Relaxed crystal structures

Ba4Hf3Ta8O23 (P-3m1), relaxed in r2SCAN:
{"group": "P-3m1", "cell": {"a": 5.946, "c": 16.431}, "sites": [["Ta", "6i", 0.1551, 0.8449, 0.07], ["O", "3e", 0.5, 0, 0], ["O", "2d", "1/3", "2/3", 0.1338], ["O", "6i", 0.8296, 0.1704, 0.1479], ["Ta", "2d", "2/3", "1/3", 0.2179], ["O", "6i", 0.5108, 0.4892, 0.2875], ["Ba", "2c", 0, 0, 0.2811], ["Hf", "2d", "1/3", "2/3", 0.3515], ["O", "6i", 0.1676, 0.8324, 0.4266], ["Ba", "2d", "2/3", "1/3", 0.4314], ["Hf", "1b", 0, 0, 0.5]]}

Ba4Sr2Ir3Ta3O18 (P-3m1), relaxed in r2SCAN:
{"group": "P-3m1", "cell": {"a": 5.711, "c": 13.964}, "sites": [["Ta", "1a", 0, 0, 0], ["Ir", "2d", "1/3", "2/3", 0.1663], ["Ta", "2d", "2/3", "1/3", 0.3316], ["Ir", "1b", 0, 0, 0.5], ["Ba", "2d", "2/3", "1/3", 0.083], ["Sr", "2c", 0, 0, 0.2494], ["Ba", "2d", "1/3", "2/3", 0.4161], ["O", "6i", 0.1618, 0.8382, 0.0835], ["O", "6i", 0.5031, 0.4969, 0.2503], ["O", "6i", 0.8323, 0.1677, 0.4123]]}

Li2Ba4Hf5Ta6O23 (P-3m1), relaxed in r2SCAN:
{"group": "P-3m1", "cell": {"a": 6.003, "c": 16.857}, "sites": [["Ta", "6i", 0.1519, 0.8481, 0.0706], ["O", "3e", 0.5, 0, 0], ["O", "2d", "1/3", "2/3", 0.1276], ["O", "6i", 0.8261, 0.1739, 0.141], ["Li", "2d", "2/3", "1/3", 0.0683], ["Hf", "2d", "2/3", "1/3", 0.2277], ["O", "6i", 0.5054, 0.4946, 0.2923], ["Ba", "2c", 0, 0, 0.2868], ["Hf", "2d", "1/3", "2/3", 0.3557], ["O", "6i", 0.1666, 0.8334, 0.4286], ["Ba", "2d", "2/3", "1/3", 0.434], ["Hf", "1b", 0, 0, 0.5]]}

TlBa2IrTa2O9 (P-3m1), relaxed in r2SCAN:
{"group": "P-3m1", "cell": {"a": 5.735, "c": 7.021}, "sites": [["Ir", "1a", 0, 0, 0], ["Ta", "2d", "1/3", "2/3", 0.3278], ["Ba", "2d", "2/3", "1/3", 0.1671], ["Tl", "1b", 0, 0, 0.5], ["O", "3f", 0.5, 0, 0.5], ["O", "6i", 0.1723, 0.8277, 0.166]]}

TlBa2Hf2TaO9 (P-3m1), relaxed in r2SCAN:
{"group": "P-3m1", "cell": {"a": 5.839, "c": 7.201}, "sites": [["Ta", "1a", 0, 0, 0], ["Hf", "2d", "1/3", "2/3", 0.3382], ["Ba", "2d", "2/3", "1/3", 0.1699], ["Tl", "1b", 0, 0, 0.5], ["O", "3f", 0.5, 0, 0.5], ["O", "6i", 0.1653, 0.8347, 0.1544]]}

Tl3Ba3HfIrTa4O18 (P-3m1), relaxed in r2SCAN:
{"group": "P-3m1", "cell": {"a": 5.767, "c": 28.175}, "sites": [["Ir", "1a", 0, 0, 0], ["Ta", "2d", "1/3", "2/3", 0.0819], ["Ta", "2d", "2/3", "1/3", 0.1656], ["Hf", "2c", 0, 0, 0.2473], ["Ta", "2d", "1/3", "2/3", 0.333], ["Ta", "2d", "2/3", "1/3", 0.4187], ["Ir", "1b", 0, 0, 0.5], ["Ba", "2d", "2/3", "1/3", 0.0409], ["Tl", "2c", 0, 0, 0.1229], ["Tl", "2d", "1/3", "2/3", 0.2062], ["Ba", "2d", "2/3", "1/3", 0.2921], ["Tl", "2c", 0, 0, 0.3769], ["Ba", "2d", "1/3", "2/3", 0.4584], ["O", "6i", 0.1726, 0.8274, 0.0413], ["O", "6i", 0.5026, 0.4974, 0.1232], ["O", "6i", 0.8254, 0.1746, 0.2083], ["O", "6i", 0.1707, 0.8293, 0.2937], ["O", "6i", 0.5003, 0.4997, 0.3758], ["O", "6i", 0.8272, 0.1728, 0.459]]}

Tl6Ba6Hf4IrTa7O36 (P-3m1), relaxed in r2SCAN:
{"group": "P-3m1", "cell": {"a": 5.797, "c": 28.326}, "sites": [["Ir", "1a", 0, 0, 0], ["Ta", "2d", "1/3", "2/3", 0.0806], ["Ta", "2d", "2/3", "1/3", 0.1655], ["Hf", "2c", 0, 0, 0.2496], ["Ta", "2d", "1/3", "2/3", 0.3334], ["Hf", "2d", "2/3", "1/3", 0.4187], ["Ta", "1b", 0, 0, 0.5], ["Ba", "2d", "2/3", "1/3", 0.0413], ["Tl", "2c", 0, 0, 0.1217], ["Ba", "2d", "1/3", "2/3", 0.2069], ["Tl", "2d", "2/3", "1/3", 0.2918], ["Ba", "2c", 0, 0, 0.3748], ["Tl", "2d", "1/3", "2/3", 0.4591], ["O", "6i", 0.1732, 0.8268, 0.0405], ["O", "6i", 0.4995, 0.5005, 0.1231], ["O", "6i", 0.8289, 0.1711, 0.2043], ["O", "6i", 0.1706, 0.8294, 0.2905], ["O", "6i", 0.4963, 0.5037, 0.3726], ["O", "6i", 0.8408, 0.1592, 0.4573]]}

Tl6Ba6Hf4IrTa7O36 (R-3m), relaxed in r2SCAN:
{"group": "R-3m", "cell": {"a": 5.818, "c": 86.344}, "sites": [["Ir", "3a", 0, 0, 0], ["Ta", "6c", 0, 0, 0.0309], ["Ta", "6c", 0, 0, 0.724], ["Hf", "6c", 0, 0, 0.4179], ["Ta", "6c", 0, 0, 0.1122], ["Hf", "6c", 0, 0, 0.8068], ["Ta", "3b", 0, 0, 0.5], ["Ba", "6c", 0, 0, 0.6787], ["Tl", "6c", 0, 0, 0.3737], ["Ba", "6c", 0, 0, 0.0713], ["Tl", "6c", 0, 0, 0.7653], ["Ba", "6c", 0, 0, 0.459], ["Tl", "6c", 0, 0, 0.1533], ["O", "18h", 0.1524, 0.8476, 0.0158], ["O", "18h", 0.8329, 0.1671, 0.0436], ["O", "18h", 0.5041, 0.4959, 0.0699], ["O", "18h", 0.1626, 0.8374, 0.0981], ["O", "18h", 0.8372, 0.1628, 0.125], ["O", "18h", 0.4923, 0.5077, 0.1527]]}

Tl6Ba6Hf4IrTa7O36 (P3m1), relaxed in r2SCAN:
{"group": "P3m1", "cell": {"a": 5.79, "c": 28.372}, "sites": [["Ir", "1a", 0, 0, 0.0004], ["Ta", "1b", "1/3", "2/3", 0.0794], ["Ta", "1c", "2/3", "1/3", 0.1644], ["Hf", "1a", 0, 0, 0.2483], ["Ta", "1b", "1/3", "2/3", 0.3322], ["Hf", "1c", "2/3", "1/3", 0.4163], ["Ta", "1a", 0, 0, 0.5003], ["Hf", "1b", "1/3", "2/3", 0.5844], ["Ta", "1c", "2/3", "1/3", 0.6684], ["Hf", "1a", 0, 0, 0.7526], ["Ta", "1b", "1/3", "2/3", 0.8361], ["Ta", "1c", "2/3", "1/3", 0.9207], ["Ba", "1c", "2/3", "1/3", 0.0402], ["Tl", "1a", 0, 0, 0.1221], ["Ba", "1b", "1/3", "2/3", 0.2058], ["Tl", "1c", "2/3", "1/3", 0.2903], ["Ba", "1a", 0, 0, 0.3743], ["Tl", "1b", "1/3", "2/3", 0.4583], ["Ba", "1c", "2/3", "1/3", 0.5423], ["Tl", "1a", 0, 0, 0.6264], ["Ba", "1b", "1/3", "2/3", 0.7103], ["Tl", "1c", "2/3", "1/3", 0.7943], ["Ba", "1a", 0, 0, 0.8797], ["Tl", "1b", "1/3", "2/3", 0.96], ["O", "3d", 0.1699, 0.8301, 0.0427], ["O", "3d", 0.5002, 0.4998, 0.124], ["O", "3d", 0.8286, 0.1714, 0.2054], ["O", "3d", 0.1704, 0.8296, 0.2914], ["O", "3d", 0.4961, 0.5039, 0.3733], ["O", "3d", 0.8372, 0.1628, 0.4595], ["O", "3d", 0.1628, 0.8372, 0.5414], ["O", "3d", 0.5039, 0.4961, 0.6275], ["O", "3d", 0.8297, 0.1703, 0.7094], ["O", "3d", 0.1714, 0.8286, 0.7955], ["O", "3d", 0.5, 0.5, 0.8767], ["O", "3d", 0.8297, 0.1703, 0.9581]]}
